Relaxed structures from a DFT study of the reaction Mg* + Al(C2H5)3(g) → [1 Al in Mg's place, with 1 C2H5 adsorbed]* + Mg(C2H5)2(g) at a top Mg atom (originally bonded to 5 O) on bare MgO(100)

They can include metastable forms and reference structures, such as a clean host or a free molecule. Learned potentials proposed many of the starting structures, and made any amorphous part.

A slab (AlC2H5Mg47O48), relaxed in r2SCAN+rVV10 with the first 32 atoms held:
103
Lattice="11.8655 0 0 0 11.8655 0 0 0 25" pbc="T T F"
O 1.464 1.476 6
O 4.431 1.476 6
O 7.397 1.476 6
O 10.364 1.476 6
Mg 2.948 2.96 6.04
Mg 5.915 2.96 6.04
Mg 8.881 2.96 6.04
Mg 11.847 2.96 6.04
O 1.464 4.442 6
O 4.431 4.442 6
O 7.397 4.442 6
O 10.364 4.442 6
Mg 2.948 5.926 6.04
Mg 5.915 5.926 6.04
Mg 8.881 5.926 6.04
Mg 11.847 5.926 6.04
O 1.464 7.408 6
O 4.431 7.408 6
O 7.397 7.408 6
O 10.364 7.408 6
Mg 2.948 8.892 6.04
Mg 5.915 8.892 6.04
Mg 8.881 8.892 6.04
Mg 11.847 8.892 6.04
O 1.464 10.375 6
O 4.431 10.375 6
O 7.397 10.375 6
O 10.364 10.375 6
Mg 2.948 11.859 6.04
Mg 5.915 11.859 6.04
Mg 8.881 11.859 6.04
Mg 11.847 11.859 6.04
Mg 1.467 1.477 8.118
Mg 4.445 1.49 8.118
Mg 7.387 1.49 8.116
Mg 10.359 1.479 8.12
O 2.943 2.959 8.113
O 8.887 2.959 8.115
O 11.848 2.959 8.127
Mg 1.467 4.441 8.119
Mg 4.445 4.429 8.118
Mg 7.387 4.429 8.116
Mg 10.359 4.439 8.12
O 2.951 5.922 8.124
O 5.913 5.932 8.111
O 8.878 5.924 8.121
O 11.847 5.923 8.122
Mg 1.465 7.408 8.121
Mg 4.432 7.406 8.118
Mg 7.396 7.406 8.117
Mg 10.363 7.408 8.12
O 2.95 8.892 8.123
O 5.914 8.892 8.126
O 8.878 8.892 8.122
O 11.847 8.892 8.12
Mg 1.465 10.376 8.121
Mg 4.433 10.378 8.118
Mg 7.396 10.378 8.118
Mg 10.364 10.376 8.12
O 2.952 11.862 8.124
O 5.913 11.852 8.111
O 8.878 11.86 8.121
O 11.847 11.86 8.122
O 5.913 2.959 8.16
Mg 5.916 0.004 10.191
O 1.479 1.475 10.242
O 4.493 1.541 10.191
O 7.336 1.53 10.172
O 10.351 1.474 10.242
Mg 2.958 2.959 10.192
Mg 8.869 2.959 10.217
Mg 11.846 2.959 10.206
O 1.479 4.443 10.242
O 4.494 4.377 10.191
O 7.337 4.39 10.172
O 10.351 4.445 10.242
Mg 2.948 5.925 10.195
Mg 5.915 5.914 10.191
Mg 8.879 5.923 10.192
Mg 11.846 5.927 10.203
O 1.465 7.408 10.238
O 4.43 7.394 10.242
O 7.398 7.396 10.241
O 10.363 7.408 10.237
Mg 2.945 8.892 10.202
Mg 5.914 8.892 10.204
Mg 8.883 8.892 10.202
Mg 11.846 8.892 10.201
O 1.465 10.376 10.238
O 4.43 10.389 10.242
O 7.398 10.388 10.241
O 10.363 10.375 10.237
Mg 2.949 11.86 10.195
Mg 8.88 11.86 10.192
Mg 11.846 11.856 10.203
Al 5.922 2.959 10.427
C 6.037 2.956 12.447
H 8.029 2.091 12.686
H 8.011 3.86 12.697
H 5.508 2.08 12.853
H 5.491 3.819 12.859
C 7.458 2.968 13.022
H 7.509 2.96 14.117
